Relaxed structures from a DFT study of the reaction OH* + MeSO3H → O3SMe* + H2O (surface group's replacement) on α-cristobalite SiO2(101) with 4.9 single silanols per nm²

They can include metastable forms and reference structures, such as a clean host or a free molecule. Learned potentials proposed many of the starting structures, and made any amorphous part.

A slab (CH20O67SSi32), relaxed in r2SCAN+rVV10 with the first 40 atoms held:
121
Lattice="12.8567 0 0 -2.0524 12.6918 0 0 0 25" pbc="T T F"
H 7.08 2.814 6
H 3.353 5.987 6
H -0.375 9.16 6
H 8.755 12.333 6
H 1.73 0.184 6.474
H 10.859 3.357 6.474
H 7.132 6.53 6.474
H 3.405 9.703 6.474
O 5.86 1.102 7.332
O 2.133 4.275 7.332
O 11.262 7.448 7.332
O 7.535 10.621 7.332
Si 6.589 2.542 7.355
Si 2.862 5.715 7.355
Si -0.866 8.888 7.355
Si 8.264 12.061 7.355
Si 2.254 0.295 7.843
O 9.267 0.518 7.774
Si 11.383 3.467 7.843
O 5.539 3.691 7.774
Si 7.656 6.64 7.843
O 1.812 6.864 7.774
Si 3.929 9.813 7.843
O 10.941 10.037 7.774
O 0 2.816 7.898
O 9.129 5.989 7.898
O 5.402 9.162 7.898
O 1.675 12.335 7.898
Si 5.232 0.017 8.345
O 2.383 1.84 8.29
Si 1.505 3.19 8.345
O 11.512 5.013 8.29
Si 10.634 6.363 8.345
O 7.785 8.186 8.29
Si 6.907 9.536 8.345
O 4.058 11.358 8.29
O 7.806 2.577 8.414
O 4.078 5.75 8.414
O 0.351 8.923 8.414
O 9.481 12.096 8.414
Si 9.108 1.72 8.85
O 10.407 2.678 8.865
Si 5.378 4.894 8.856
O 6.682 5.847 8.863
Si 1.649 8.065 8.856
O 2.953 9.02 8.863
Si 10.776 11.236 8.851
O -0.774 12.189 8.865
O 5.227 0.624 9.847
O 1.521 3.847 9.812
O 10.653 7.003 9.824
O 6.959 10.182 9.816
O 10.538 10.659 10.338
O 8.932 1.145 10.351
O 5.203 4.341 10.368
O 1.458 7.503 10.358
O 0.116 2.151 11.234
O 9.199 5.344 11.248
O 5.481 8.503 11.193
Si 6.273 9.914 11.24
Si 4.596 0.408 11.319
Si 0.861 3.59 11.255
Si 9.986 6.762 11.267
O 1.746 11.697 11.365
O 5.245 11.122 11.549
O -0.183 4.776 11.593
O 8.964 7.964 11.603
O 3.622 1.642 11.682
Si 9.427 1.36 11.879
Si 5.669 4.558 11.906
Si 1.923 7.706 11.9
Si 11.051 10.844 11.863
O -0.348 10.182 12.02
O 10.898 0.763 12.132
O 3.407 7.109 12.126
O 7.136 3.94 12.173
O -1.655 12.406 12.242
O 9.509 2.923 12.265
O 5.787 6.123 12.295
O 2.03 9.262 12.31
O 5.796 0.399 12.418
Si 12.456 1.109 12.374
O 2.035 3.65 12.358
Si 8.691 4.307 12.39
O 11.146 6.778 12.394
Si 4.947 7.5 12.358
O 7.409 9.944 12.386
Si 1.152 10.619 12.432
Si -0.395 5.901 12.743
Si 5.079 12.233 12.704
O 8.374 0.564 12.823
Si 3.337 2.796 12.792
O 0.886 6.882 12.831
Si 8.733 9.086 12.751
O 10.001 10.082 12.834
O 4.623 3.784 12.866
O -0.164 1.788 13.833
O 5.163 8.261 13.791
O 8.929 4.97 13.86
O 1.122 11.204 13.927
H 4.899 10.478 14.117
O 4.934 11.447 14.14
H 0.738 1.746 14.183
O 2.924 2.182 14.225
H 9.844 4.955 14.176
O -0.762 5.182 14.158
H 6.058 8.208 14.157
O 8.363 8.372 14.166
H -0.343 4.337 14.357
H 8.771 7.523 14.365
H 1.823 11.707 14.358
H 6.755 2.12 14.493
H 3.514 1.553 14.686
O 4.672 0.495 15.397
H 5.656 3.2 15.392
C 6.417 2.426 15.482
H 4.855 12.173 15.584
H 7.248 2.774 16.092
S 5.67 1.053 16.302
O 6.827 0.015 16.427
O 5.274 1.437 17.611

A slab (CH20O67SSi32), relaxed in r2SCAN+rVV10 with the first 40 atoms held:
121
Lattice="12.8567 0 0 -2.0524 12.6918 0 0 0 25" pbc="T T F"
H 7.08 2.814 6
H 3.353 5.987 6
H -0.375 9.16 6
H 8.755 12.333 6
H 1.73 0.184 6.474
H 10.859 3.357 6.474
H 7.132 6.53 6.474
H 3.405 9.703 6.474
O 5.86 1.102 7.332
O 2.133 4.275 7.332
O 11.262 7.448 7.332
O 7.535 10.621 7.332
Si 6.589 2.542 7.355
Si 2.862 5.715 7.355
Si -0.866 8.888 7.355
Si 8.264 12.061 7.355
Si 2.254 0.295 7.843
O 9.267 0.518 7.774
Si 11.383 3.467 7.843
O 5.539 3.691 7.774
Si 7.656 6.64 7.843
O 1.812 6.864 7.774
Si 3.929 9.813 7.843
O 10.941 10.037 7.774
O 0 2.816 7.898
O 9.129 5.989 7.898
O 5.402 9.162 7.898
O 1.675 12.335 7.898
Si 5.232 0.017 8.345
O 2.383 1.84 8.29
Si 1.505 3.19 8.345
O 11.512 5.013 8.29
Si 10.634 6.363 8.345
O 7.785 8.186 8.29
Si 6.907 9.536 8.345
O 4.058 11.358 8.29
O 7.806 2.577 8.414
O 4.078 5.75 8.414
O 0.351 8.923 8.414
O 9.481 12.096 8.414
Si 5.381 4.894 8.849
Si 9.1 1.718 8.852
O 10.408 2.668 8.865
O 6.68 5.852 8.861
Si 1.65 8.063 8.85
O 2.95 9.021 8.864
Si 10.781 11.24 8.852
O -0.772 12.192 8.865
O 5.222 0.653 9.828
O 1.544 3.801 9.838
O 10.663 7.004 9.823
O 6.946 10.182 9.821
O 8.849 1.149 10.342
O 5.213 4.327 10.348
O 1.452 7.47 10.341
O 10.6 10.679 10.36
O 0.07 2.144 11.243
O 9.252 5.299 11.234
O 5.462 8.52 11.201
Si 4.587 0.444 11.294
Si 0.883 3.547 11.288
Si 10.012 6.729 11.269
Si 6.263 9.925 11.253
O 1.749 11.711 11.311
O -0.132 4.767 11.603
O 8.978 7.922 11.615
O 5.25 11.131 11.591
O 3.584 1.646 11.661
Si 9.371 1.319 11.865
Si 5.693 4.556 11.878
Si 1.94 7.67 11.871
Si 11.052 10.875 11.901
O 10.842 0.676 11.991
O 7.159 3.933 12.13
O 3.419 7.076 12.1
O 5.829 6.128 12.24
O 2.047 9.245 12.225
O -0.332 10.267 12.172
O 9.514 2.875 12.276
Si 4.959 7.48 12.344
O -1.708 12.426 12.34
O 5.779 0.446 12.382
Si 12.351 1.115 12.358
O 2.013 3.548 12.442
Si 8.712 4.273 12.377
O 11.178 6.761 12.389
O 7.418 9.912 12.388
Si 1.224 10.616 12.374
Si 8.739 9.052 12.748
Si 5.018 12.245 12.746
O 8.361 0.523 12.849
Si 3.392 2.775 12.827
O 4.622 3.822 12.82
Si -0.365 5.885 12.751
O 0.903 6.89 12.835
O 10.003 10.065 12.835
O 12.441 1.841 13.804
O 8.949 4.97 13.832
O 5.154 8.192 13.8
O 1.443 11.209 13.895
O 4.631 11.5 14.143
H 9.85 4.914 14.179
O -0.718 5.165 14.165
H 6.031 8.104 14.195
O 8.42 8.354 14.183
H 2.355 11.416 14.156
O 3.367 2.159 14.304
H -0.347 4.288 14.319
H 8.757 7.463 14.326
H 4.939 10.594 14.264
H 0.158 1.411 14.468
H 2.681 1.565 14.638
H 10.168 11.274 14.948
H 0.456 11.1 15.144
O 1.335 0.538 15.387
O -0.093 10.947 15.973
C 10.238 11.554 15.997
H 9.539 12.355 16.239
S -1 12.16 16.337
H 10.064 10.693 16.638
O -0.88 12.436 17.726

A slab (CH20O67SSi32), relaxed in r2SCAN+rVV10 with the first 40 atoms held:
121
Lattice="12.8567 0 0 -2.0524 12.6918 0 0 0 25" pbc="T T F"
H 7.08 2.814 6
H 3.353 5.987 6
H -0.375 9.16 6
H 8.755 12.333 6
H 1.73 0.184 6.474
H 10.859 3.357 6.474
H 7.132 6.53 6.474
H 3.405 9.703 6.474
O 5.86 1.102 7.332
O 2.133 4.275 7.332
O 11.262 7.448 7.332
O 7.535 10.621 7.332
Si 6.589 2.542 7.355
Si 2.862 5.715 7.355
Si -0.866 8.888 7.355
Si 8.264 12.061 7.355
Si 2.254 0.295 7.843
O 9.267 0.518 7.774
Si 11.383 3.467 7.843
O 5.539 3.691 7.774
Si 7.656 6.64 7.843
O 1.812 6.864 7.774
Si 3.929 9.813 7.843
O 10.941 10.037 7.774
O 0 2.816 7.898
O 9.129 5.989 7.898
O 5.402 9.162 7.898
O 1.675 12.335 7.898
Si 5.232 0.017 8.345
O 2.383 1.84 8.29
Si 1.505 3.19 8.345
O 11.512 5.013 8.29
Si 10.634 6.363 8.345
O 7.785 8.186 8.29
Si 6.907 9.536 8.345
O 4.058 11.358 8.29
O 7.806 2.577 8.414
O 4.078 5.75 8.414
O 0.351 8.923 8.414
O 9.481 12.096 8.414
Si 9.109 1.72 8.853
O 10.408 2.677 8.864
Si 5.378 4.894 8.856
O 6.681 5.848 8.863
Si 1.649 8.065 8.854
O 2.952 9.021 8.864
Si 10.774 11.236 8.85
O -0.773 12.186 8.866
O 1.526 3.84 9.816
O 10.666 7.01 9.82
O 6.957 10.185 9.816
O 5.224 0.612 9.854
O 10.518 10.657 10.334
O 8.938 1.153 10.357
O 5.197 4.346 10.367
O 1.461 7.487 10.35
O 0.142 2.128 11.24
O 9.225 5.325 11.218
O 5.471 8.513 11.189
Si 6.275 9.917 11.242
Si 4.6 0.408 11.331
Si 0.875 3.573 11.262
Si 9.998 6.748 11.258
O 1.729 11.707 11.386
O -0.177 4.752 11.604
O 8.964 7.939 11.597
O 5.257 11.128 11.567
O 3.636 1.647 11.697
Si 9.435 1.364 11.887
Si 5.681 4.564 11.9
Si 1.927 7.691 11.889
Si 11.043 10.822 11.855
O -0.357 10.149 11.978
O 10.908 0.761 12.132
O 7.151 3.947 12.139
O 3.412 7.101 12.125
O 9.523 2.925 12.281
O 5.802 6.132 12.283
O 2.027 9.25 12.288
O -1.653 12.379 12.253
O 5.795 0.387 12.433
Si 12.468 1.091 12.377
O 2.046 3.64 12.368
Si 8.701 4.309 12.374
O 11.157 6.765 12.386
Si 4.951 7.5 12.351
O 7.415 9.924 12.386
Si 1.135 10.596 12.413
Si -0.388 5.888 12.743
Si 8.734 9.057 12.748
Si 5.088 12.242 12.723
O 8.388 0.562 12.828
Si 3.361 2.806 12.804
O 0.894 6.87 12.826
O 10.003 10.054 12.833
O 4.637 3.801 12.866
O -0.147 1.766 13.838
O 8.932 5.019 13.825
O 5.17 8.261 13.787
O 1.104 11.119 13.934
H 4.982 10.461 14.086
H 0.763 1.748 14.171
O 2.95 2.197 14.242
H 9.834 4.965 14.173
O -0.749 5.183 14.166
H 6.064 8.185 14.154
O 8.373 8.329 14.159
O 4.947 11.429 14.151
H 8.711 7.436 14.295
H 1.666 11.827 14.287
H -0.342 4.331 14.359
H 3.568 1.641 14.747
O 4.539 0.301 15.386
H 4.721 11.978 15.636
H 2.526 10.306 16.145
O 4.5 12.29 16.567
S 2.97 12.554 16.69
C 2.291 10.954 16.987
H 1.212 11.07 17.073
O 4.804 0.703 17.815
H 2.716 10.577 17.914

A slab (CH20O67SSi32), relaxed in r2SCAN+rVV10 with the first 40 atoms held:
121
Lattice="12.8567 0 0 -2.0524 12.6918 0 0 0 25" pbc="T T F"
H 7.08 2.814 6
H 3.353 5.987 6
H -0.375 9.16 6
H 8.755 12.333 6
H 1.73 0.184 6.474
H 10.859 3.357 6.474
H 7.132 6.53 6.474
H 3.405 9.703 6.474
O 5.86 1.102 7.332
O 2.133 4.275 7.332
O 11.262 7.448 7.332
O 7.535 10.621 7.332
Si 6.589 2.542 7.355
Si 2.862 5.715 7.355
Si -0.866 8.888 7.355
Si 8.264 12.061 7.355
Si 2.254 0.294 7.843
O 9.266 0.518 7.774
Si 11.383 3.467 7.843
O 5.539 3.691 7.774
Si 7.656 6.64 7.843
O 1.812 6.864 7.774
Si 3.929 9.813 7.843
O 10.942 10.037 7.774
O 0 2.816 7.898
O 9.129 5.989 7.898
O 5.402 9.162 7.898
O 1.675 12.335 7.898
Si 5.232 0.017 8.345
O 2.383 1.84 8.29
Si 1.505 3.19 8.345
O 11.512 5.013 8.29
Si 10.634 6.363 8.345
O 7.785 8.186 8.29
Si 6.907 9.536 8.345
O 4.058 11.358 8.29
O 7.806 2.577 8.414
O 4.078 5.75 8.414
O 0.351 8.923 8.414
O 9.48 12.096 8.414
Si 5.381 4.894 8.848
Si 9.1 1.718 8.851
O 10.409 2.668 8.866
O 6.68 5.853 8.861
Si 1.65 8.063 8.851
O 2.95 9.023 8.865
Si 10.779 11.239 8.856
O -0.772 12.19 8.865
O 5.221 0.65 9.832
O 1.547 3.8 9.838
O 10.667 7.007 9.823
O 6.942 10.185 9.819
O 8.852 1.147 10.34
O 5.217 4.32 10.344
O 1.463 7.47 10.343
O 10.581 10.686 10.362
O 9.266 5.292 11.224
O 5.449 8.528 11.198
Si 4.592 0.45 11.301
O 0.096 2.145 11.274
Si 0.896 3.554 11.292
Si 10.013 6.728 11.266
Si 6.258 9.929 11.252
O 1.751 11.719 11.327
O -0.127 4.77 11.598
O 8.969 7.911 11.612
O 5.249 11.138 11.593
O 3.592 1.655 11.671
Si 9.383 1.314 11.86
Si 5.706 4.558 11.87
Si 1.946 7.671 11.875
Si 11.036 10.864 11.907
O 10.852 0.663 11.98
O 7.171 3.933 12.124
O 3.424 7.079 12.123
O -0.341 10.245 12.126
O 5.84 6.132 12.217
O 2.05 9.248 12.228
O 9.528 2.87 12.27
Si 4.968 7.481 12.344
O -1.704 12.414 12.349
O 5.782 0.449 12.391
Si 12.358 1.105 12.364
O 2.032 3.578 12.439
Si 8.725 4.268 12.368
O 11.177 6.759 12.39
O 7.411 9.907 12.386
Si 1.205 10.608 12.358
Si -0.363 5.886 12.746
Si 8.729 9.042 12.747
O 8.368 0.529 12.847
Si 3.402 2.793 12.829
O 4.64 3.83 12.821
O 0.904 6.893 12.836
O 9.997 10.041 12.832
Si 5.026 12.25 12.751
O 12.468 1.865 13.794
O 8.964 4.965 13.824
O 5.188 8.177 13.805
O 1.347 11.183 13.898
H 6.092 8.132 14.148
H 9.873 4.927 14.155
O -0.705 5.153 14.16
O 8.381 8.32 14.167
H 2.224 11.448 14.21
O 4.653 11.509 14.154
O 3.379 2.191 14.311
H -0.349 4.264 14.282
H 8.715 7.424 14.291
H 4.978 10.61 14.275
H 12.338 1.298 14.576
H 2.676 1.649 14.692
H 0.092 11.109 14.832
O -0.798 10.984 15.298
O 10.309 12.614 15.761
O 1.882 0.556 15.981
S -1.199 12.249 16.108
H 10.932 10.821 17.813
C -1.216 11.643 17.76
H -0.213 11.315 18.019
H -1.532 12.465 18.399

A slab (H16O64Si32), relaxed in r2SCAN+rVV10 with the first 40 atoms held:
112
Lattice="12.8567 0 0 -2.0524 12.6918 0 0 0 25" pbc="T T F"
H 7.08 2.814 6
H 3.353 5.987 6
H -0.375 9.16 6
H 8.755 12.333 6
H 1.73 0.184 6.474
H 10.859 3.357 6.474
H 7.132 6.53 6.474
H 3.405 9.703 6.474
O 5.86 1.102 7.332
O 2.133 4.275 7.332
O 11.262 7.448 7.332
O 7.535 10.621 7.332
Si 6.589 2.542 7.355
Si 2.862 5.715 7.355
Si -0.866 8.888 7.355
Si 8.264 12.061 7.355
Si 2.254 0.294 7.843
O 9.266 0.518 7.774
Si 11.383 3.467 7.843
O 5.539 3.691 7.774
Si 7.656 6.64 7.843
O 1.812 6.864 7.774
Si 3.929 9.813 7.843
O 10.942 10.037 7.774
O 0 2.816 7.898
O 9.129 5.989 7.898
O 5.402 9.162 7.898
O 1.675 12.335 7.898
Si 5.232 0.017 8.345
O 2.383 1.84 8.29
Si 1.505 3.19 8.345
O 11.512 5.013 8.29
Si 10.634 6.363 8.345
O 7.785 8.186 8.29
Si 6.907 9.536 8.345
O 4.058 11.358 8.29
O 7.806 2.577 8.414
O 4.078 5.75 8.414
O 0.351 8.923 8.414
O 9.48 12.096 8.414
Si 5.374 4.892 8.846
Si 9.105 1.721 8.851
O 10.409 2.674 8.865
O 6.681 5.842 8.866
Si 1.651 8.065 8.854
O 2.953 9.021 8.863
Si 10.778 11.239 8.853
O -0.773 12.19 8.865
O 5.264 0.644 9.831
O 1.547 3.823 9.827
O 10.678 6.979 9.835
O 6.919 10.172 9.828
O 5.146 4.304 10.333
O 8.911 1.164 10.354
O 1.463 7.495 10.352
O 10.558 10.683 10.353
O 0.141 2.104 11.219
Si 4.632 0.368 11.284
Si 0.899 3.536 11.27
O 9.224 5.33 11.267
Si 10.047 6.727 11.295
O 5.537 8.484 11.278
Si 6.296 9.914 11.293
O 1.786 11.65 11.261
O 3.593 1.558 11.637
O -0.135 4.717 11.635
O 9.041 7.939 11.637
O 5.271 11.105 11.665
Si 5.69 4.494 11.842
Si 9.419 1.344 11.879
Si 1.969 7.668 11.882
Si 11.089 10.841 11.875
O 7.154 3.831 11.986
O -0.297 10.201 12.015
O 10.895 0.721 12.063
O 3.445 7.045 12.068
O 5.83 6.048 12.242
O 9.538 2.902 12.311
Si 8.668 4.262 12.343
O 2.077 9.224 12.305
O -1.632 12.399 12.306
O 5.793 0.387 12.403
Si 12.434 1.085 12.35
O 2.063 3.531 12.396
O 11.21 6.702 12.416
Si 4.982 7.422 12.376
O 7.486 9.934 12.386
Si 1.231 10.593 12.364
O 8.391 0.566 12.843
Si 3.408 2.711 12.75
O 4.67 3.714 12.835
Si -0.317 5.851 12.786
O 0.937 6.868 12.828
Si 8.793 9.068 12.771
Si 5.077 12.249 12.804
O 10.067 10.062 12.854
O -0.279 1.807 13.811
O 8.791 4.996 13.795
O 5.112 8.041 13.868
O 1.437 11.2 13.857
H 1.22 12.123 14.021
H 0.591 1.76 14.222
O 3.178 1.95 14.183
H -0.574 4.184 14.229
O -0.474 5.142 14.234
H 6 8.225 14.199
O 8.449 8.36 14.193
H 8.822 7.486 14.346
O 4.947 11.633 14.29
H 4.235 11.006 14.449
H 8.919 4.446 14.569
H 3.608 2.316 14.957

A slab (CH18O66SSi32), relaxed in r2SCAN+rVV10 with the first 40 atoms held:
118
Lattice="12.8567 0 0 -2.0524 12.6918 0 0 0 25" pbc="T T F"
H 7.08 2.814 6
H 3.353 5.987 6
H -0.375 9.16 6
H 8.755 12.333 6
H 1.73 0.184 6.474
H 10.859 3.357 6.474
H 7.132 6.53 6.474
H 3.405 9.703 6.474
O 5.86 1.102 7.332
O 2.133 4.275 7.332
O 11.262 7.448 7.332
O 7.535 10.621 7.332
Si 6.589 2.542 7.355
Si 2.862 5.715 7.355
Si -0.866 8.888 7.355
Si 8.264 12.061 7.355
Si 2.254 0.295 7.843
O 9.267 0.518 7.774
Si 11.383 3.467 7.843
O 5.539 3.691 7.774
Si 7.656 6.64 7.843
O 1.812 6.864 7.774
Si 3.929 9.813 7.843
O 10.941 10.037 7.774
O 0 2.816 7.898
O 9.129 5.989 7.898
O 5.402 9.162 7.898
O 1.675 12.335 7.898
Si 5.232 0.017 8.345
O 2.383 1.84 8.29
Si 1.505 3.19 8.345
O 11.512 5.013 8.29
Si 10.634 6.363 8.345
O 7.785 8.186 8.29
Si 6.907 9.536 8.345
O 4.058 11.358 8.29
O 7.806 2.577 8.414
O 4.078 5.75 8.414
O 0.351 8.923 8.414
O 9.481 12.096 8.414
Si 9.109 1.722 8.849
Si 10.774 11.236 8.849
O 10.409 2.677 8.864
Si 5.379 4.892 8.85
O 6.679 5.85 8.862
Si 1.65 8.064 8.856
O 2.952 9.023 8.863
O -0.773 12.185 8.867
O 5.229 0.628 9.839
O 1.548 3.828 9.826
O 10.679 7.02 9.814
O 6.91 10.177 9.828
O 5.208 4.297 10.342
O 10.509 10.659 10.332
O 8.942 1.156 10.355
O 1.471 7.491 10.356
O 0.177 2.114 11.244
O 9.23 5.341 11.196
Si 4.613 0.421 11.313
Si 0.909 3.558 11.278
Si 10.016 6.755 11.253
O 5.478 8.549 11.302
Si 6.293 9.943 11.297
O 1.814 11.686 11.405
O -0.144 4.735 11.619
O 8.989 7.948 11.602
O 3.611 1.631 11.665
O 5.305 11.171 11.674
Si 11.076 10.809 11.839
Si 9.485 1.39 11.865
Si 5.717 4.53 11.863
Si 1.952 7.673 11.895
O -0.315 10.144 11.897
O 10.94 0.748 12.091
O 7.188 3.91 12.1
O 3.43 7.063 12.118
O 9.599 2.953 12.236
O 5.837 6.102 12.198
O -1.616 12.364 12.249
Si 8.729 4.309 12.346
O 2.053 9.23 12.314
O 5.835 0.496 12.38
Si 12.497 1.069 12.368
O 2.064 3.606 12.409
O 11.177 6.751 12.378
Si 4.969 7.452 12.39
O 7.481 9.958 12.39
Si 1.158 10.577 12.399
Si -0.369 5.878 12.748
Si 5.112 12.364 12.73
O 8.437 0.637 12.846
Si 3.401 2.78 12.796
O 4.678 3.77 12.839
O 0.913 6.858 12.832
Si 8.777 9.064 12.757
O 10.069 10.033 12.841
O -0.15 1.733 13.839
O 8.94 5.009 13.803
O 5.154 8.039 13.892
O 1.042 11.112 13.911
H 0.727 1.636 14.231
O 3.091 2.131 14.248
H 9.836 4.951 14.164
O -0.738 5.18 14.173
H 6.066 8.153 14.191
O 8.412 8.339 14.166
O 4.9 11.643 14.211
H 8.737 7.441 14.299
H 1.668 11.748 14.296
H -0.328 4.333 14.373
H 3.78 1.613 14.684
O 4.95 0.017 15.151
H 3.045 9.909 15.224
S 4.1 11.984 15.52
C 3.649 10.359 16.01
H 4.559 9.788 16.172
O 4.973 12.583 16.469
H 3.079 10.46 16.932

A slab (CH18O66SSi32), relaxed in r2SCAN+rVV10 with the first 40 atoms held:
118
Lattice="12.8567 0 0 -2.0524 12.6918 0 0 0 25" pbc="T T F"
H 7.08 2.814 6
H 3.353 5.987 6
H -0.375 9.16 6
H 8.755 12.333 6
H 1.73 0.184 6.474
H 10.859 3.357 6.474
H 7.132 6.53 6.474
H 3.405 9.703 6.474
O 5.86 1.102 7.332
O 2.133 4.275 7.332
O 11.262 7.448 7.332
O 7.535 10.621 7.332
Si 6.589 2.542 7.355
Si 2.862 5.715 7.355
Si -0.866 8.888 7.355
Si 8.264 12.061 7.355
Si 2.254 0.295 7.843
O 9.267 0.518 7.774
Si 11.383 3.467 7.843
O 5.539 3.691 7.774
Si 7.656 6.64 7.843
O 1.812 6.864 7.774
Si 3.929 9.813 7.843
O 10.941 10.037 7.774
O 0 2.816 7.898
O 9.129 5.989 7.898
O 5.402 9.162 7.898
O 1.675 12.335 7.898
Si 5.232 0.017 8.345
O 2.383 1.84 8.29
Si 1.505 3.19 8.345
O 11.512 5.013 8.29
Si 10.634 6.363 8.345
O 7.785 8.186 8.29
Si 6.907 9.536 8.345
O 4.058 11.358 8.29
O 7.806 2.577 8.414
O 4.078 5.75 8.414
O 0.351 8.923 8.414
O 9.481 12.096 8.414
Si 10.773 11.237 8.845
Si 9.104 1.719 8.851
O 10.408 2.672 8.864
Si 5.381 4.894 8.85
O 6.681 5.851 8.862
Si 1.651 8.066 8.855
O 2.952 9.023 8.864
O -0.773 12.185 8.869
O 5.242 0.646 9.836
O 1.532 3.79 9.843
O 10.672 7.006 9.823
O 6.946 10.184 9.818
O 8.891 1.141 10.341
O 5.21 4.323 10.348
O 10.518 10.641 10.323
O 1.469 7.52 10.368
O 9.287 5.275 11.217
O 5.494 8.492 11.197
O 1.776 11.662 11.246
Si 4.622 0.396 11.304
O 0.1 2.131 11.31
Si 0.906 3.536 11.308
Si 10.024 6.714 11.266
Si 6.279 9.908 11.254
O -0.109 4.75 11.641
O 8.97 7.884 11.622
O 5.256 11.1 11.608
O 3.603 1.582 11.697
Si 11.027 10.8 11.845
Si 9.411 1.309 11.865
Si 5.715 4.535 11.874
Si 1.951 7.688 11.906
O 10.879 0.661 12.026
O -0.345 10.162 11.963
O 7.188 3.92 12.1
O 3.434 7.105 12.13
O 9.554 2.866 12.274
O 5.826 6.101 12.255
O 2.034 9.254 12.342
Si 1.16 10.597 12.278
O -1.664 12.349 12.264
O 5.791 0.369 12.413
Si 12.409 1.039 12.376
O 2.071 3.551 12.425
Si 8.74 4.256 12.362
O 11.189 6.75 12.388
Si 4.986 7.472 12.355
O 7.439 9.901 12.379
O 8.376 0.534 12.83
Si 3.425 2.745 12.828
O 4.673 3.768 12.827
Si -0.354 5.887 12.766
O 0.921 6.879 12.849
Si 8.74 9.02 12.753
O 10.024 10.002 12.824
Si 5.066 12.21 12.777
O 1.277 11.416 13.726
O 8.96 4.955 13.819
O 5.206 8.19 13.806
O -0.255 1.662 13.865
H 9.858 4.9 14.172
O -0.717 5.195 14.195
H 6.108 8.147 14.155
O 8.367 8.322 14.174
H 4.968 10.524 14.223
O 4.861 11.482 14.21
O 3.346 2.159 14.323
H -0.244 4.392 14.435
H 8.768 7.469 14.369
H 0.169 1.073 14.503
H 2.705 1.468 14.546
S 0.481 11.413 15.078
O -0.264 12.651 15.137
O -0.23 10.186 15.229
H 2.396 12.422 15.959
H 2.439 10.637 16.095
C 1.826 11.528 16.203
H 1.398 11.593 17.201

A slab (CH18O66SSi32), relaxed in r2SCAN+rVV10 with the first 40 atoms held:
118
Lattice="12.8567 0 0 -2.0524 12.6918 0 0 0 25" pbc="T T F"
H 7.08 2.814 6
H 3.353 5.987 6
H -0.375 9.16 6
H 8.755 12.333 6
H 1.73 0.184 6.474
H 10.859 3.357 6.474
H 7.132 6.53 6.474
H 3.405 9.703 6.474
O 5.86 1.102 7.332
O 2.133 4.275 7.332
O 11.262 7.448 7.332
O 7.535 10.621 7.332
Si 6.589 2.542 7.355
Si 2.862 5.715 7.355
Si -0.866 8.888 7.355
Si 8.264 12.061 7.355
Si 2.254 0.295 7.843
O 9.267 0.518 7.774
Si 11.383 3.467 7.843
O 5.539 3.691 7.774
Si 7.656 6.64 7.843
O 1.812 6.864 7.774
Si 3.929 9.813 7.843
O 10.941 10.037 7.774
O 0 2.816 7.898
O 9.129 5.989 7.898
O 5.402 9.162 7.898
O 1.675 12.335 7.898
Si 5.232 0.017 8.345
O 2.383 1.84 8.29
Si 1.505 3.19 8.345
O 11.512 5.013 8.29
Si 10.634 6.363 8.345
O 7.785 8.186 8.29
Si 6.907 9.536 8.345
O 4.058 11.358 8.29
O 7.806 2.577 8.414
O 4.078 5.75 8.414
O 0.351 8.923 8.414
O 9.481 12.096 8.414
Si 10.773 11.238 8.844
Si 9.109 1.721 8.851
O 10.409 2.679 8.861
Si 5.377 4.89 8.856
O 6.68 5.845 8.863
Si 1.649 8.064 8.852
O 2.951 9.02 8.867
O -0.772 12.183 8.868
O 5.264 0.643 9.838
O 1.535 3.834 9.819
O 10.682 7.01 9.819
O 6.918 10.152 9.837
O 10.506 10.66 10.327
O 8.955 1.151 10.35
O 5.182 4.306 10.351
O 1.438 7.506 10.356
O 0.172 2.094 11.233
O 9.238 5.308 11.189
O 1.798 11.621 11.194
Si 4.64 0.357 11.297
Si 0.907 3.538 11.269
Si 10.016 6.725 11.254
O 5.522 8.481 11.308
Si 6.297 9.905 11.307
O -0.143 4.71 11.635
O 8.99 7.916 11.606
O 3.597 1.523 11.695
O 5.295 11.111 11.673
Si 11.045 10.815 11.838
Si 9.449 1.36 11.881
Si 5.686 4.488 11.882
Si 1.94 7.645 11.888
O -0.336 10.15 11.919
O 10.923 0.745 12.123
O 7.172 3.89 12.074
O 3.415 7.042 12.066
Si 1.18 10.562 12.228
O 9.571 2.926 12.265
Si 8.709 4.286 12.338
O 5.785 6.046 12.282
O 2.027 9.21 12.335
O -1.637 12.359 12.272
O 5.774 0.315 12.44
Si 12.478 1.076 12.376
O 2.089 3.582 12.365
O 11.177 6.726 12.381
Si 4.949 7.424 12.402
O 7.488 9.913 12.402
O 8.39 0.6 12.817
Si 3.378 2.701 12.795
O 4.677 3.662 12.841
Si -0.374 5.852 12.758
O 0.902 6.849 12.839
Si 8.784 9.025 12.77
O 10.07 10.015 12.845
Si 5.109 12.243 12.83
O 1.2 11.396 13.668
O -0.132 1.754 13.835
O 8.895 5.018 13.787
O 5.017 8.043 13.892
H 0.788 1.768 14.145
O 2.936 2.103 14.233
H 9.775 4.944 14.179
O -0.726 5.169 14.192
H 8.65 7.341 14.23
O 8.514 8.296 14.193
H 5.865 8.321 14.253
O 5.066 11.638 14.312
H -0.347 4.303 14.379
H 4.313 11.118 14.63
H 3.391 1.387 14.698
H 0.243 9.167 15.116
S 1.513 11.134 15.181
O 2.735 10.391 15.289
H -0.76 10.62 15.458
C 0.173 10.103 15.67
O 1.409 12.416 15.81
H 0.281 9.92 16.737
